Relaxed surfaces of HfGePd (F-43m)

Miller indices refer to the conventional cell with roughly a = 6.1 Å. A slab's termination, or an adsorbate's site, needn't be the most stable one. Unless it was free, the lattice is the bulk crystal's, which may come from another functional.

A (100) slab (10 Ge, 10 Hf and 10 Pd atoms), relaxed in r2SCAN:
30
Lattice="6.0997 0 0 0 6.0997 0 0 0 30.2492" pbc="T T F"
Pd 1.525 4.575 7.815
Ge 3.113 0.063 8.961
Ge 6.037 2.987 8.961
Hf 5.955 0.145 9.068
Hf 3.195 2.904 9.068
Pd 1.525 1.525 10.587
Pd 4.575 4.575 10.587
Hf 3.054 0.004 12.075
Ge 6.097 0.003 12.072
Ge 3.053 3.047 12.072
Hf 6.095 3.046 12.075
Pd 4.575 1.525 13.599
Pd 1.525 4.575 13.59
Hf 0.004 0 15.125
Ge 3.05 0 15.125
Ge 0 3.05 15.125
Hf 3.046 3.05 15.125
Pd 4.575 4.575 16.65
Pd 1.525 1.525 16.659
Ge 3.053 3.052 18.177
Hf 6.095 3.054 18.174
Hf 3.054 6.095 18.174
Ge 6.097 6.097 18.177
Pd 4.575 1.525 19.662
Pd 1.525 4.575 19.662
Hf 3.195 3.195 21.181
Hf 5.955 5.954 21.181
Ge 6.037 3.113 21.289
Ge 3.113 6.037 21.289
Pd 1.525 1.525 22.434

A (100) slab (5 Ge, 5 Hf and 5 Pd atoms), relaxed in r2SCAN with the first 6 atoms held:
15
Lattice="4.3131 0 0 0 4.3131 0 0 0 28.7242" pbc="T T F"
Hf 0 0 12.075
Ge 2.157 2.157 12.075
Pd 0 2.157 13.6
Ge 0 0 15.125
Hf 2.157 2.157 15.125
Pd 2.157 0 16.649
Pd 0 2.157 7.612
Ge 0 0 8.938
Hf 2.157 2.157 9.075
Pd 2.157 0 10.579
Hf 0 0 18.163
Ge 2.157 2.157 18.172
Pd 0 2.157 19.658
Hf 2.157 2.157 21.183
Ge 0 0 21.287

A (111) slab (4 Ge, 4 Hf and 4 Pd atoms), relaxed in r2SCAN with the first 6 atoms held:
12
Lattice="4.3131 0 0 -2.1566 3.7353 0 0 0 27.3258" pbc="T T F"
Ge 2.157 1.245 11.022
Pd 0 0 11.902
Hf 0 2.49 12.782
Ge 0 0 14.543
Pd 0 2.49 15.424
Hf 2.157 1.245 16.304
Ge 0 2.49 7.87
Pd 2.157 1.245 8.391
Hf 0 0 9.227
Ge 0 2.49 18.05
Pd 2.157 1.245 19.002
Hf 0 0 19.713

A (311) slab (9 Ge, 9 Hf and 9 Pd atoms), relaxed in r2SCAN with the first 12 atoms held:
27
Lattice="4.3131 0 0 -2.1566 7.1525 0 0 0 31.0923" pbc="T T F"
Hf 2.157 0.65 12.558
Pd 0 5.202 13.017
Ge 0 2.601 13.477
Hf 2.157 4.552 14.397
Pd 2.157 1.951 14.856
Ge 0 6.502 15.316
Hf 0 1.3 16.236
Pd 2.157 5.852 16.696
Ge 2.157 3.251 17.155
Hf 0 5.202 18.075
Pd 0 2.601 18.535
Ge 0 0 18.994
Pd 2.156 0.768 7.654
Ge -0.003 5.436 8.11
Hf 0 0.048 8.906
Pd 2.153 4.632 9.308
Ge 2.156 2.054 9.836
Hf -0.003 3.91 10.676
Pd 0 1.302 11.209
Ge 2.156 5.853 11.645
Hf 2.156 1.977 19.91
Pd 0 6.502 20.349
Ge 0.001 3.946 20.828
Hf 2.157 6.007 21.855
Pd 2.158 3.396 22.217
Ge 2.157 0.636 22.642
Hf 0.001 2.293 23.147

A (110) slab (7 Ge, 7 Hf and 7 Pd atoms), relaxed in r2SCAN:
21
Lattice="4.3131 0 0 0 6.0997 0 0 0 27.9393" pbc="T T F"
Pd 2.157 1.459 7.541
Ge 0 3.076 7.468
Hf 0 6.001 7.543
Hf 2.157 3.046 9.602
Ge 2.157 6.097 9.646
Pd 0 4.623 9.7
Hf 0 0.037 11.827
Pd 2.157 1.54 11.801
Ge 0 3.068 11.816
Ge 2.157 0.017 13.97
Hf 2.157 3.062 13.97
Pd 0 4.6 13.97
Hf 0 0.037 16.112
Pd 2.157 1.54 16.139
Ge 0 3.068 16.124
Pd 0 4.623 18.239
Hf 2.157 3.046 18.337
Ge 2.157 6.097 18.294
Pd 2.157 1.459 20.398
Hf 0 6.001 20.396
Ge 0 3.076 20.472

A (331) slab (10 Ge, 10 Hf and 10 Pd atoms), relaxed in r2SCAN with the first 12 atoms held:
30
Lattice="4.3131 0 0 2.1566 9.4002 0 0 0 28.2939" pbc="T T F"
Ge 4.313 3.958 11.698
Pd 2.157 2.474 12.048
Hf 4.313 0.989 12.398
Ge 2.157 7.421 13.097
Pd 4.313 5.937 13.447
Hf 2.157 4.453 13.797
Ge 2.157 1.484 14.497
Pd 0 0 14.847
Hf 4.313 7.916 15.196
Ge 4.313 4.947 15.896
Pd 2.157 3.463 16.246
Hf 4.313 1.979 16.596
Ge 4.313 2.612 7.843
Pd 2.157 1.313 7.994
Hf 2.157 9.15 8.28
Ge 2.157 6.405 8.874
Pd 4.313 4.914 9.183
Hf 2.157 3.484 9.535
Ge 2.157 0.432 10.352
Pd 2.157 8.393 10.707
Hf 4.313 6.865 10.96
Ge 2.157 8.437 17.318
Pd 4.313 6.965 17.599
Hf 2.157 5.47 17.974
Ge 2.157 2.442 18.702
Pd 4.313 0.94 19.114
Hf 4.313 8.789 19.461
Ge 4.313 6.026 20.124
Pd 2.157 4.519 20.366
Hf 4.313 3.126 20.532

A (210) slab (20 Ge, 20 Hf and 20 Pd atoms), relaxed in r2SCAN with the first 22 atoms held:
60
Lattice="7.4705 0 0 -2.4902 11.1364 0 0 0 28.6393" pbc="T T F"
Hf 4.98 1.114 12.274
Ge 6.225 3.898 12.274
Hf 0 6.682 12.274
Ge 1.245 9.466 12.274
Pd 3.735 3.341 12.956
Pd -1.245 8.909 12.956
Ge 0 0 13.638
Hf 1.245 2.784 13.638
Ge 2.49 5.568 13.638
Hf 3.735 8.352 13.638
Pd 0 5.011 14.32
Pd 2.49 10.58 14.32
Ge 3.735 1.67 15.002
Hf 4.98 4.455 15.002
Ge -1.245 7.239 15.002
Hf 0 10.023 15.002
Pd 1.245 1.114 15.684
Pd 3.735 6.682 15.684
Hf 6.225 0.557 16.366
Ge 0 3.341 16.366
Hf 1.245 6.125 16.366
Ge 2.49 8.909 16.366
Pd 6.22 2.156 7.634
Ge 4.986 4.307 8.193
Ge 0.079 10.05 8.188
Hf 3.743 1.558 8.271
Hf -0.737 7.47 8.464
Pd 2.493 3.805 8.874
Pd 4.938 9.43 8.874
Ge 6.184 0.458 9.516
Ge 1.335 6.108 9.528
Hf 2.325 8.861 9.527
Hf -0.03 3.354 9.564
Pd -1.238 5.593 10.224
Pd 3.705 0.001 10.328
Ge 4.953 7.781 10.847
Ge 2.456 2.217 10.909
Hf 3.732 4.978 10.85
Hf -1.31 10.552 10.871
Pd -0.009 1.665 11.59
Pd 2.506 7.235 11.6
Pd 0 8.357 17.041
Pd 4.972 2.772 17.067
Hf 2.49 2.17 17.827
Ge 3.756 4.983 17.766
Hf 4.99 7.745 17.776
Ge -1.222 10.531 17.77
Pd 1.28 4.464 18.334
Pd 3.729 10.018 18.321
Hf 6.3 3.882 19.056
Ge -0.025 6.702 19.123
Hf 1.314 9.288 19.144
Ge 4.913 1.08 19.197
Pd 2.441 0.471 19.792
Pd 4.954 6.118 19.77
Hf 2.316 5.896 20.239
Hf 4.836 11.084 20.341
Ge 3.665 8.419 20.483
Ge 1.381 3.01 20.576
Pd 6.412 2.26 21.041
